Relaxed structures: R-3m Pt2Te3(0001) on Fm-3m Cs2ZrCl6(110)

11 cells of Pt2Te3(0001) on 2 of Cs2ZrCl6(110), with [41-50] along [001]; the film is strained by +2.3% and −4.1% in the plane and +2.0% along its normal. The learned potential PET-MAD placed the film on the substrate, for up to three pairs of terminations. DFT then relaxed up to 6 Å on each side of the interface, with the rest of the substrate held and the rest of the film rigid, and the same atoms of each slab alone.

The interface (60 Cl, 20 Cs, 44 Pt, 66 Te and 10 Zr atoms), relaxed in r2SCAN+rVV10:
200
Lattice="0 10.3173 0 -14.5908 0 0 0 0 50.4" pbc="T T F"
Cl -9.098 0.005 7.254
Cl -1.802 0.005 7.254
Cl -12.799 10.313 7.251
Cl -5.503 10.313 7.251
Zr -7.297 0.001 8.9
Zr -0.002 0.001 8.9
Cl -7.296 2.478 8.978
Cl -0.001 2.478 8.978
Cl -7.3 7.84 8.977
Cl -0.004 7.84 8.977
Cs -10.942 2.443 9.083
Cs -3.646 2.443 9.083
Cs -10.941 7.871 9.07
Cs -3.645 7.871 9.07
Cl -12.881 10.316 10.731
Cl -9.013 10.315 10.732
Cl -5.585 10.316 10.731
Cl -1.718 10.315 10.732
Cl -12.675 5.163 10.872
Cl -9.211 5.152 10.873
Cl -5.38 5.163 10.872
Cl -1.916 5.152 10.873
Cs -14.589 2.556 12.621
Cs -7.294 2.556 12.621
Zr -10.943 5.16 12.65
Zr -3.647 5.16 12.65
Cs -14.587 7.764 12.621
Cs -7.292 7.764 12.621
Cl -10.95 2.687 12.662
Cl -3.654 2.687 12.662
Cl -10.942 7.633 12.66
Cl -3.647 7.633 12.66
Cl -12.693 5.159 14.393
Cl -9.193 5.159 14.393
Cl -5.397 5.159 14.393
Cl -1.898 5.159 14.393
Cl -12.841 0 14.541
Cl -9.045 0 14.541
Cl -5.546 0 14.541
Cl -1.75 0 14.541
Zr -7.295 0 16.291
Zr 0 0 16.291
Cl -7.295 2.475 16.291
Cl 0 2.475 16.291
Cs -10.943 2.579 16.291
Cs -3.648 2.579 16.291
Cs -10.943 7.738 16.291
Cs -3.648 7.738 16.291
Cl -7.295 7.843 16.291
Cl 0 7.843 16.291
Cl -12.841 0 18.041
Cl -9.045 0 18.041
Cl -5.546 0 18.041
Cl -1.75 0 18.041
Cl -12.693 5.159 18.189
Cl -9.193 5.159 18.189
Cl -5.397 5.159 18.189
Cl -1.898 5.159 18.189
Cs -7.294 2.578 19.93
Cs -0.007 2.57 19.944
Cl -10.948 2.69 19.93
Cl -3.648 2.688 19.942
Zr -10.945 5.161 19.931
Zr -3.648 5.16 19.938
Cl -10.947 7.632 19.93
Cl -3.65 7.632 19.937
Cs -7.297 7.746 19.934
Cs -0.004 7.747 19.944
Cl -9.048 0.008 21.72
Cl -12.686 5.162 21.704
Cl -9.211 5.162 21.707
Cl -5.386 5.161 21.712
Cl -1.917 5.164 21.716
Cl -12.87 0.003 21.761
Cl -5.579 0.003 21.772
Cl -1.744 10.309 21.8
Zr -7.346 0.011 23.541
Cs -10.963 2.536 23.52
Cl -7.324 2.488 23.53
Cs -10.957 7.805 23.531
Cl -7.335 7.849 23.538
Cs -3.662 2.487 23.561
Cl -0.019 2.478 23.558
Cl -14.575 7.841 23.571
Cs -3.672 7.828 23.556
Zr -14.58 10.316 23.58
Cl -12.744 0.035 25.199
Cl -9.189 0.021 25.152
Cl -5.569 0.002 25.226
Cl -1.773 10.302 25.264
Te -10.363 1.931 28.134
Te -6.366 2.841 28.137
Te -2.396 3.78 28.134
Te -12.994 4.732 28.126
Te -9.021 5.674 28.128
Te -5.042 6.612 28.133
Te -1.075 7.547 28.113
Te -11.665 8.466 28.122
Te -3.725 0.067 28.205
Te -14.352 1.02 28.17
Te -7.68 9.414 28.174
Pt -8.6 3.432 29.535
Pt -4.621 4.369 29.54
Pt -0.64 5.316 29.524
Pt -11.246 6.249 29.542
Pt -13.905 9.067 29.514
Pt -9.925 9.997 29.531
Pt -5.948 0.62 29.582
Pt -1.967 1.566 29.587
Pt -12.577 2.504 29.555
Pt -7.268 7.183 29.555
Pt -3.288 8.125 29.55
Te -12.156 0.263 30.917
Te -8.191 1.206 30.935
Te -0.202 3.1 30.945
Te -10.812 4.023 30.937
Te -6.841 4.942 30.931
Te -2.857 5.887 30.923
Te -13.476 6.835 30.908
Te -9.494 7.772 30.927
Te -5.514 8.699 30.948
Te -1.527 9.64 30.932
Te -4.2 2.156 30.962
Te -14.384 0.778 33.613
Te -10.404 1.716 33.613
Te -6.425 2.654 33.613
Te -2.446 3.592 33.613
Te -13.057 4.53 33.613
Te -9.078 5.468 33.613
Te -5.099 6.406 33.613
Te -1.119 7.344 33.613
Te -11.731 8.282 33.613
Te -7.752 9.22 33.613
Te -3.772 10.158 33.613
Pt -6 0.411 34.842
Pt -2.021 1.349 34.842
Pt -12.632 2.287 34.842
Pt -8.653 3.225 34.842
Pt -4.674 4.163 34.842
Pt -0.694 5.101 34.842
Pt -11.306 6.039 34.842
Pt -7.326 6.976 34.842
Pt -3.347 7.914 34.842
Pt -13.959 8.852 34.842
Pt -9.979 9.79 34.842
Pt -12.201 0.067 36.329
Pt -8.222 1.005 36.329
Pt -4.242 1.943 36.329
Pt -0.263 2.881 36.329
Pt -10.874 3.819 36.329
Pt -6.895 4.757 36.329
Pt -2.916 5.695 36.329
Pt -13.527 6.633 36.329
Pt -9.548 7.571 36.329
Pt -5.569 8.508 36.329
Pt -1.589 9.446 36.329
Te -14.429 0.639 37.557
Te -10.45 1.577 37.557
Te -6.47 2.515 37.557
Te -2.491 3.453 37.557
Te -13.102 4.391 37.557
Te -9.123 5.329 37.557
Te -5.144 6.267 37.557
Te -1.165 7.205 37.557
Te -11.776 8.143 37.557
Te -7.797 9.081 37.557
Te -3.817 10.018 37.557
Te -6.064 0.244 40.282
Te -2.084 1.181 40.282
Te -12.696 2.119 40.282
Te -8.716 3.057 40.282
Te -4.737 3.995 40.282
Te -0.758 4.933 40.282
Te -11.369 5.871 40.282
Te -7.39 6.809 40.282
Te -3.411 7.747 40.282
Te -14.022 8.685 40.282
Te -10.043 9.623 40.282
Pt -8.29 0.821 41.678
Pt -4.311 1.759 41.678
Pt -0.332 2.697 41.678
Pt -10.943 3.635 41.678
Pt -6.964 4.573 41.678
Pt -2.984 5.511 41.678
Pt -13.596 6.449 41.678
Pt -9.617 7.387 41.678
Pt -5.637 8.325 41.678
Pt -1.658 9.263 41.678
Pt -12.269 10.201 41.678
Te -14.499 0.46 43.099
Te -10.52 1.398 43.099
Te -6.54 2.336 43.099
Te -2.561 3.274 43.099
Te -13.172 4.212 43.099
Te -9.193 5.149 43.099
Te -5.214 6.087 43.099
Te -1.234 7.025 43.099
Te -11.846 7.963 43.099
Te -7.867 8.901 43.099
Te -3.887 9.839 43.099

The slab of Fm-3m Cs2ZrCl6(110) alone (60 Cl, 20 Cs and 10 Zr atoms), relaxed in r2SCAN+rVV10:
90
Lattice="0 10.3173 0 -14.5908 0 0 0 0 32" pbc="T T F"
Cl -9.098 0.005 6.963
Cl -1.802 0.005 6.963
Cl -12.799 10.313 6.959
Cl -5.503 10.313 6.959
Zr -7.297 0.001 8.608
Zr -0.002 0.001 8.608
Cl -7.296 2.478 8.687
Cl -0.001 2.478 8.687
Cl -7.3 7.84 8.686
Cl -0.004 7.84 8.686
Cs -10.942 2.443 8.792
Cs -3.646 2.443 8.792
Cs -10.941 7.871 8.779
Cs -3.645 7.871 8.779
Cl -12.881 10.316 10.44
Cl -9.013 10.315 10.441
Cl -5.585 10.316 10.44
Cl -1.718 10.315 10.441
Cl -12.675 5.163 10.58
Cl -9.211 5.152 10.582
Cl -5.38 5.163 10.58
Cl -1.916 5.152 10.582
Cs -14.589 2.556 12.33
Cs -7.294 2.556 12.33
Cs -14.587 7.764 12.33
Cs -7.292 7.764 12.33
Cl -10.95 2.687 12.371
Cl -3.654 2.687 12.371
Zr -10.943 5.16 12.358
Zr -3.647 5.16 12.358
Cl -10.942 7.633 12.368
Cl -3.647 7.633 12.368
Cl -12.693 5.159 14.102
Cl -9.193 5.159 14.102
Cl -5.397 5.159 14.102
Cl -1.898 5.159 14.102
Cl -12.841 0 14.25
Cl -9.045 0 14.25
Cl -5.546 0 14.25
Cl -1.75 0 14.25
Zr -7.295 0 16
Zr 0 0 16
Cl -7.295 2.475 16
Cl 0 2.475 16
Cs -10.943 2.579 16
Cs -3.648 2.579 16
Cs -10.943 7.738 16
Cs -3.648 7.738 16
Cl -7.295 7.843 16
Cl 0 7.843 16
Cl -12.841 0 17.749
Cl -9.045 0 17.749
Cl -5.546 0 17.749
Cl -1.75 0 17.749
Cl -12.693 5.159 17.898
Cl -9.193 5.159 17.898
Cl -5.397 5.159 17.898
Cl -1.898 5.159 17.898
Cl -10.944 2.686 19.634
Cl -3.649 2.686 19.634
Zr -10.943 5.159 19.639
Zr -3.647 5.159 19.639
Cl -10.942 7.633 19.634
Cl -3.647 7.633 19.634
Cs -14.588 2.556 19.667
Cs -7.293 2.556 19.667
Cs -7.294 7.764 19.67
Cs 0.001 7.764 19.67
Cl -12.676 5.16 21.418
Cl -9.21 5.158 21.417
Cl -5.38 5.16 21.418
Cl -1.915 5.158 21.417
Cl -12.87 0 21.546
Cl -9.017 0.003 21.547
Cl -5.575 0 21.546
Cl -1.722 0.003 21.547
Cs -10.943 2.451 23.202
Cs -3.647 2.451 23.202
Cs -10.942 7.872 23.203
Cs -3.647 7.872 23.203
Cl -7.294 2.48 23.288
Cl 0.001 2.48 23.288
Cl -7.298 7.842 23.29
Cl -0.003 7.842 23.29
Zr -7.296 0.002 23.387
Zr -0.001 0.002 23.387
Cl -12.791 0.001 25.029
Cl -9.096 0.004 25.029
Cl -5.495 0.001 25.029
Cl -1.801 0.004 25.029

The strained slab of R-3m Pt2Te3(0001) alone (44 Pt and 66 Te atoms), relaxed in r2SCAN+rVV10:
110
Lattice="0 10.3173 0 -14.5908 0 0 0 0 28.8" pbc="T T F"
Te -3.733 0.058 6.932
Te -14.345 0.996 6.932
Te -10.366 1.934 6.932
Te -6.386 2.872 6.932
Te -2.407 3.81 6.932
Te -13.018 4.747 6.932
Te -9.039 5.686 6.932
Te -5.06 6.623 6.932
Te -1.081 7.561 6.932
Te -11.692 8.499 6.932
Te -7.713 9.437 6.932
Pt -5.959 0.635 8.337
Pt -1.98 1.573 8.337
Pt -12.592 2.511 8.337
Pt -8.612 3.449 8.337
Pt -4.633 4.387 8.337
Pt -0.654 5.325 8.337
Pt -11.265 6.263 8.337
Pt -7.286 7.201 8.337
Pt -3.307 8.139 8.337
Pt -13.918 9.076 8.337
Pt -9.939 10.014 8.337
Te -12.162 0.28 9.722
Te -8.183 1.218 9.722
Te -4.204 2.156 9.722
Te -0.224 3.094 9.722
Te -10.836 4.032 9.722
Te -6.856 4.97 9.722
Te -2.877 5.908 9.722
Te -13.489 6.846 9.722
Te -9.509 7.784 9.722
Te -5.53 8.721 9.722
Te -1.551 9.659 9.722
Te -14.396 0.827 12.429
Te -10.416 1.764 12.429
Te -6.437 2.702 12.429
Te -2.458 3.64 12.429
Te -13.069 4.578 12.429
Te -9.09 5.516 12.429
Te -5.11 6.454 12.429
Te -1.131 7.392 12.429
Te -11.743 8.33 12.429
Te -7.763 9.268 12.429
Te -3.784 10.206 12.429
Pt -6.012 0.459 13.657
Pt -2.033 1.397 13.657
Pt -12.644 2.335 13.657
Pt -8.665 3.273 13.657
Pt -4.685 4.211 13.657
Pt -0.706 5.149 13.657
Pt -11.318 6.087 13.657
Pt -7.338 7.025 13.657
Pt -3.359 7.963 13.657
Pt -13.97 8.901 13.657
Pt -9.991 9.838 13.657
Pt -12.213 0.115 15.144
Pt -8.233 1.053 15.144
Pt -4.254 1.991 15.144
Pt -0.275 2.929 15.144
Pt -10.886 3.867 15.144
Pt -6.907 4.805 15.144
Pt -2.928 5.743 15.144
Pt -13.539 6.681 15.144
Pt -9.56 7.619 15.144
Pt -5.58 8.557 15.144
Pt -1.601 9.495 15.144
Te -14.441 0.687 16.372
Te -10.461 1.625 16.372
Te -6.482 2.563 16.372
Te -2.503 3.501 16.372
Te -13.114 4.439 16.372
Te -9.135 5.377 16.372
Te -5.156 6.315 16.372
Te -1.176 7.253 16.372
Te -11.788 8.191 16.372
Te -7.808 9.129 16.372
Te -3.829 10.067 16.372
Te -6.075 0.292 19.097
Te -2.096 1.23 19.097
Te -12.707 2.168 19.097
Te -8.728 3.106 19.097
Te -4.749 4.043 19.097
Te -0.769 4.981 19.097
Te -11.381 5.919 19.097
Te -7.402 6.857 19.097
Te -3.422 7.795 19.097
Te -14.034 8.733 19.097
Te -10.055 9.671 19.097
Pt -8.302 0.87 20.493
Pt -4.323 1.807 20.493
Pt -0.343 2.745 20.493
Pt -10.955 3.683 20.493
Pt -6.976 4.621 20.493
Pt -2.996 5.559 20.493
Pt -13.608 6.497 20.493
Pt -9.628 7.435 20.493
Pt -5.649 8.373 20.493
Pt -1.67 9.311 20.493
Pt -12.281 10.249 20.493
Te -14.511 0.508 21.914
Te -10.531 1.446 21.914
Te -6.552 2.384 21.914
Te -2.573 3.322 21.914
Te -13.184 4.26 21.914
Te -9.205 5.198 21.914
Te -5.226 6.136 21.914
Te -1.246 7.074 21.914
Te -11.858 8.011 21.914
Te -7.878 8.949 21.914
Te -3.899 9.887 21.914
